Relaxed structures: V4GaGeC2

In V4GaGeC2, every Ge atom was replaced by Si or Sn. Each began in the structure of V4GaGeC2, and the atoms and the lattice relaxed within its symmetry.

V4GaGeC2 (P-6m2), relaxed in LDA (GPAW):
{"group": "P-6m2", "cell": {"a": 2.915, "c": 12.288}, "sites": [["C", "2i", "2/3", "1/3", 0.253], ["Ga", "1a", 0, 0, 0], ["Ge", "1d", "1/3", "2/3", 0.5], ["V", "2g", 0, 0, 0.3412], ["V", "2h", "1/3", "2/3", 0.1666]]}

V4GaGeC2 (P-6m2), relaxed in r2SCAN-L (VASP):
{"group": "P-6m2", "cell": {"a": 2.973, "c": 12.404}, "sites": [["C", "2i", "2/3", "1/3", 0.2535], ["Ga", "1a", 0, 0, 0], ["Ge", "1d", "1/3", "2/3", 0.5], ["V", "2g", 0, 0, 0.3419], ["V", "2h", "1/3", "2/3", 0.1669]]}

V4GaGeC2 (P-6m2), relaxed in r2SCAN+SOC (our DFT code):
{"group": "P-6m2", "cell": {"a": 2.96, "c": 12.396}, "sites": [["C", "2i", "2/3", "1/3", 0.2535], ["Ga", "1a", 0, 0, 0], ["Ge", "1d", "1/3", "2/3", 0.5], ["V", "2g", 0, 0, 0.3418], ["V", "2h", "1/3", "2/3", 0.1674]]}

V4GaGeC2 (P-6m2), relaxed in HSE12 (our DFT code):
{"group": "P-6m2", "cell": {"a": 2.95, "c": 12.156}, "sites": [["C", "2i", "2/3", "1/3", 0.2543], ["Ga", "1a", 0, 0, 0], ["Ge", "1d", "1/3", "2/3", 0.5], ["V", "2g", 0, 0, 0.343], ["V", "2h", "1/3", "2/3", 0.1688]]}

V4GaGeC2 (P-6m2), relaxed in HSE06 (our DFT code):
{"group": "P-6m2", "cell": {"a": 2.948, "c": 12.255}, "sites": [["C", "2i", "2/3", "1/3", 0.2541], ["Ga", "1a", 0, 0, 0], ["Ge", "1d", "1/3", "2/3", 0.5], ["V", "2g", 0, 0, 0.3426], ["V", "2h", "1/3", "2/3", 0.1686]]}

V4GaGeC2 (P-6m2), relaxed in AM05 (SIESTA):
{"group": "P-6m2", "cell": {"a": 2.934, "c": 12.477}, "sites": [["C", "2i", "2/3", "1/3", 0.2532], ["Ga", "1a", 0, 0, 0], ["Ge", "1d", "1/3", "2/3", 0.5], ["V", "2g", 0, 0, 0.3407], ["V", "2h", "1/3", "2/3", 0.1671]]}

V4GaSiC2 (P-6m2), relaxed in PBEsol (our DFT code):
{"group": "P-6m2", "cell": {"a": 2.908, "c": 12.343}, "sites": [["C", "2i", "2/3", "1/3", 0.2558], ["Ga", "1a", 0, 0, 0], ["Si", "1d", "1/3", "2/3", 0.5], ["V", "2g", 0, 0, 0.346], ["V", "2h", "1/3", "2/3", 0.1683]]}

V4GaSiC2 (P-6m2), relaxed in r2SCAN+SOC (our DFT code):
{"group": "P-6m2", "cell": {"a": 2.931, "c": 12.344}, "sites": [["C", "2i", "2/3", "1/3", 0.2562], ["Ga", "1a", 0, 0, 0], ["Si", "1d", "1/3", "2/3", 0.5], ["V", "2g", 0, 0, 0.3472], ["V", "2h", "1/3", "2/3", 0.1686]]}

V4GaSiC2 (P-6m2), relaxed in HSE06 (our DFT code):
{"group": "P-6m2", "cell": {"a": 2.927, "c": 12.16}, "sites": [["C", "2i", "2/3", "1/3", 0.2571], ["Ga", "1a", 0, 0, 0], ["Si", "1d", "1/3", "2/3", 0.5], ["V", "2g", 0, 0, 0.348], ["V", "2h", "1/3", "2/3", 0.1702]]}

V4GaSnC2 (P-6m2), relaxed in LDA (GPAW):
{"group": "P-6m2", "cell": {"a": 2.963, "c": 12.663}, "sites": [["C", "2i", "2/3", "1/3", 0.2428], ["Ga", "1a", 0, 0, 0], ["Sn", "1d", "1/3", "2/3", 0.5], ["V", "2g", 0, 0, 0.3256], ["V", "2h", "1/3", "2/3", 0.16]]}

V4GaSnC2 (P-6m2), relaxed in r2SCAN-L (VASP):
{"group": "P-6m2", "cell": {"a": 3.015, "c": 12.856}, "sites": [["C", "2i", "2/3", "1/3", 0.2425], ["Ga", "1a", 0, 0, 0], ["Sn", "1d", "1/3", "2/3", 0.5], ["V", "2g", 0, 0, 0.3252], ["V", "2h", "1/3", "2/3", 0.1597]]}

V4GaSnC2 (P-6m2), relaxed in r2SCAN+SOC (our DFT code):
{"group": "P-6m2", "cell": {"a": 3.004, "c": 12.84}, "sites": [["C", "2i", "2/3", "1/3", 0.2428], ["Ga", "1a", 0, 0, 0], ["Sn", "1d", "1/3", "2/3", 0.5], ["V", "2g", 0, 0, 0.3252], ["V", "2h", "1/3", "2/3", 0.1604]]}

V4GaSnC2 (P-6m2), relaxed in HSE12 (our DFT code):
{"group": "P-6m2", "cell": {"a": 2.987, "c": 12.655}, "sites": [["C", "2i", "2/3", "1/3", 0.2433], ["Ga", "1a", 0, 0, 0], ["Sn", "1d", "1/3", "2/3", 0.5], ["V", "2g", 0, 0, 0.3254], ["V", "2h", "1/3", "2/3", 0.162]]}

V4GaSnC2 (P-6m2), relaxed in AM05 (SIESTA):
{"group": "P-6m2", "cell": {"a": 2.984, "c": 12.863}, "sites": [["C", "2i", "2/3", "1/3", 0.2429], ["Ga", "1a", 0, 0, 0], ["Sn", "1d", "1/3", "2/3", 0.5], ["V", "2g", 0, 0, 0.3253], ["V", "2h", "1/3", "2/3", 0.1604]]}

V4GaSnC2 (P-6m2), held on the lattice of V4GaGeC2, relaxed in r2SCAN (our DFT code):
{"group": "P-6m2", "cell": {"a": 2.96, "c": 12.393}, "sites": [["C", "2i", "2/3", "1/3", 0.2423], ["Ga", "1a", 0, 0, 0], ["Sn", "1d", "1/3", "2/3", 0.5], ["V", "2g", 0, 0, 0.3268], ["V", "2h", "1/3", "2/3", 0.158]]}

V4GaSnC2 (P-6m2), held on the lattice of V4GaGeC2, relaxed in PBEsol (our DFT code):
{"group": "P-6m2", "cell": {"a": 2.934, "c": 12.398}, "sites": [["C", "2i", "2/3", "1/3", 0.2425], ["Ga", "1a", 0, 0, 0], ["Sn", "1d", "1/3", "2/3", 0.5], ["V", "2g", 0, 0, 0.327], ["V", "2h", "1/3", "2/3", 0.158]]}

V4GaSnC2 (P-6m2), held on the lattice of V4GaGeC2, relaxed in r2SCAN+SOC (our DFT code):
{"group": "P-6m2", "cell": {"a": 2.96, "c": 12.396}, "sites": [["C", "2i", "2/3", "1/3", 0.2423], ["Ga", "1a", 0, 0, 0], ["Sn", "1d", "1/3", "2/3", 0.5], ["V", "2g", 0, 0, 0.3268], ["V", "2h", "1/3", "2/3", 0.158]]}

V4GaSnC2 (P-6m2), held on the lattice of V4GaGeC2, relaxed in HSE06 (our DFT code):
{"group": "P-6m2", "cell": {"a": 2.948, "c": 12.254}, "sites": [["C", "2i", "2/3", "1/3", 0.2427], ["Ga", "1a", 0, 0, 0], ["Sn", "1d", "1/3", "2/3", 0.5], ["V", "2g", 0, 0, 0.3267], ["V", "2h", "1/3", "2/3", 0.1592]]}
